Relaxed structures: YNi6Ge6

Films of YNi6Ge6 with (10-11) faces were cut to different thicknesses. Each has the bulk's composition, and bare surfaces. Indices refer to the conventional cell of the ordered crystal (P6/mmm). The in-plane lattice was held at the bulk's, and all atoms relaxed.

YNi6Ge6 (P6/mmm), relaxed in PBEsol:
{"group": "P6/mmm", "cell": {"a": 5.083, "c": 7.819}, "sites": [["Ge", "2c", "1/3", "2/3", 0], ["Ge", "2d", "1/3", "2/3", 0.5], ["Ge", "2e", 0, 0, 0.3447], ["Ni", "6i", 0, 0.5, 0.2501], ["Y", "1a", 0, 0, 0]]}

The (10-11) surface of YNi6Ge6 (P6/mmm), 3.8 Å film, relaxed in r2SCAN:
13
Lattice="5.1238 0 0 -2.5619 8.9867 0 0 0 15.6452" pbc="T T F"
Ge 2.562 4.43 6.044
Ge 0 6.732 6.47
Ge 0 0.772 6.716
Ni 0 3.153 6.659
Y 2.562 2.169 7.823
Ni -1.279 5.219 7.787
Ni 1.279 5.219 7.787
Ni -1.283 8.105 7.859
Ni 1.283 8.105 7.859
Ge 0 3.565 8.929
Ni 0 1.184 8.986
Ge 2.562 6.592 9.175
Ge 0 8.894 9.601

The (10-11) surface of YNi6Ge6 (P6/mmm), 3.8 Å film, relaxed in PBEsol:
13
Lattice="5.0832 0 0 -2.5416 8.9728 0 0 0 15.6452" pbc="T T F"
Ge 2.542 4.855 6.341
Ge 0 1.111 6.449
Ni 0 3.431 6.847
Ge 0 6.314 6.77
Ni -1.251 8.299 7.314
Ni 1.251 8.299 7.314
Y 2.542 2.165 7.823
Ni -1.291 5.004 8.331
Ni 1.291 5.004 8.331
Ni 0 0.899 8.798
Ge 2.542 6.989 8.875
Ge 0 3.22 9.196
Ge 0 8.448 9.304

The (10-11) surface of YNi6Ge6 (P6/mmm), 7.7 Å film, relaxed in r2SCAN:
26
Lattice="5.1238 0 0 -2.5619 8.9867 0 0 0 19.4824" pbc="T T F"
Ge 0 1.293 6.524
Ge 2.562 4.893 6.659
Ge 0 6.273 6.913
Ni 0 3.816 6.95
Ni -1.188 8.437 7.086
Ni 1.188 8.437 7.086
Y 2.562 2.183 7.556
Ge 2.562 6.934 8.25
Ni -1.235 4.936 8.881
Ni 1.235 4.936 8.881
Ni 0 0.312 8.95
Ge 0 2.848 9.08
Ge 0 8.837 9.212
Ge 0 6.655 10.27
Ge 2.562 3.658 10.403
Ni 2.562 6.193 10.532
Ni 1.327 1.57 10.601
Ni 3.797 1.57 10.601
Ge 2.562 8.558 11.232
Y 0 4.322 11.926
Ni -1.188 7.056 12.397
Ni 1.188 7.056 12.397
Ni 2.562 2.69 12.532
Ge 2.562 0.233 12.57
Ge 0 1.613 12.823
Ge 2.562 5.212 12.959

The (10-11) surface of YNi6Ge6 (P6/mmm), 7.7 Å film, relaxed in PBEsol:
26
Lattice="5.0832 0 0 -2.5416 8.9728 0 0 0 19.4824" pbc="T T F"
Ge 0 1.326 6.524
Ge 2.542 4.88 6.665
Ni 0 3.819 6.947
Ge 0 6.289 6.937
Ni -1.186 8.44 7.088
Ni 1.186 8.44 7.088
Y 2.542 2.184 7.587
Ge 2.542 6.952 8.293
Ni 0 0.36 8.934
Ni -1.228 4.93 8.869
Ni 1.228 4.93 8.869
Ge 0 2.853 9.082
Ge 0 8.829 9.214
Ge 0 6.639 10.269
Ge 2.542 3.643 10.4
Ni 2.542 6.135 10.548
Ni 1.313 1.565 10.614
Ni 3.77 1.565 10.614
Ge 2.542 8.516 11.19
Y 0 4.312 11.896
Ni -1.186 7.028 12.395
Ni 1.186 7.028 12.395
Ge 2.542 0.207 12.545
Ni 2.542 2.677 12.536
Ge 0 1.615 12.817
Ge 2.542 5.17 12.959

The (10-11) surface of YNi6Ge6 (P6/mmm), 11.5 Å film, relaxed in r2SCAN:
39
Lattice="5.1238 0 0 -2.5619 8.9867 0 0 0 23.3195" pbc="T T F"
Ge 0 1.269 6.426
Ge 2.562 4.993 6.572
Ni 0 3.77 6.925
Ge 0 6.256 6.981
Ni -1.207 8.394 7.093
Ni 1.207 8.394 7.093
Y 2.562 2.213 7.427
Ge 2.562 6.969 8.393
Ni -1.256 4.958 8.838
Ni 1.256 4.958 8.838
Ni 0 0.442 8.872
Ge 0 2.836 9.039
Ge 0 8.899 9.162
Ge 2.562 3.579 10.313
Ge 0 6.716 10.273
Ni 1.284 1.538 10.707
Ni 3.84 1.538 10.707
Ni 2.562 6.054 10.725
Ge 2.562 8.457 11.026
Y 0 4.337 11.66
Ge 2.562 0.217 12.293
Ni 2.562 2.62 12.595
Ni -1.284 7.136 12.613
Ni 1.284 7.136 12.613
Ge 0 1.958 13.046
Ge 2.562 5.095 13.007
Ge 2.562 8.761 14.158
Ge 0 5.838 14.281
Ni 0 8.232 14.448
Ni 1.256 3.716 14.481
Ni 3.868 3.716 14.481
Ge 2.562 1.705 14.926
Y 2.562 6.461 15.892
Ni 1.207 0.28 16.226
Ni 3.917 0.28 16.226
Ge 0 2.418 16.338
Ni 0 4.904 16.394
Ge 2.562 3.681 16.747
Ge 0 7.405 16.893

The (10-11) surface of YNi6Ge6 (P6/mmm), 11.5 Å film, relaxed in PBEsol:
39
Lattice="5.0832 0 0 -2.5416 8.9728 0 0 0 23.3195" pbc="T T F"
Ge 0 1.312 6.452
Ge 2.542 4.98 6.6
Ni 0 3.794 6.935
Ge 0 6.285 7.007
Ni -1.202 8.414 7.102
Ni 1.202 8.414 7.102
Y 2.542 2.223 7.492
Ge 2.542 6.993 8.424
Ni -1.246 4.968 8.846
Ni 1.246 4.968 8.846
Ni 0 0.478 8.877
Ge 0 2.857 9.054
Ge 0 8.898 9.178
Ge 2.542 3.585 10.32
Ge 0 6.711 10.292
Ni 1.272 1.551 10.715
Ni 3.811 1.551 10.715
Ni 2.542 6.035 10.73
Ge 2.542 8.446 11.022
Y 0 4.33 11.66
Ge 2.542 0.214 12.297
Ni 2.542 2.626 12.589
Ni -1.272 7.11 12.604
Ni 1.272 7.11 12.604
Ge 0 1.95 13.027
Ge 2.542 5.076 12.999
Ge 2.542 8.735 14.142
Ge 0 5.804 14.265
Ni 0 8.182 14.443
Ni 1.246 3.693 14.474
Ni 3.837 3.693 14.474
Ge 2.542 1.668 14.896
Y 2.542 6.438 15.828
Ni 1.202 0.247 16.218
Ni 3.881 0.247 16.218
Ge 0 2.375 16.313
Ni 0 4.866 16.384
Ge 2.542 3.681 16.72
Ge 0 7.348 16.868
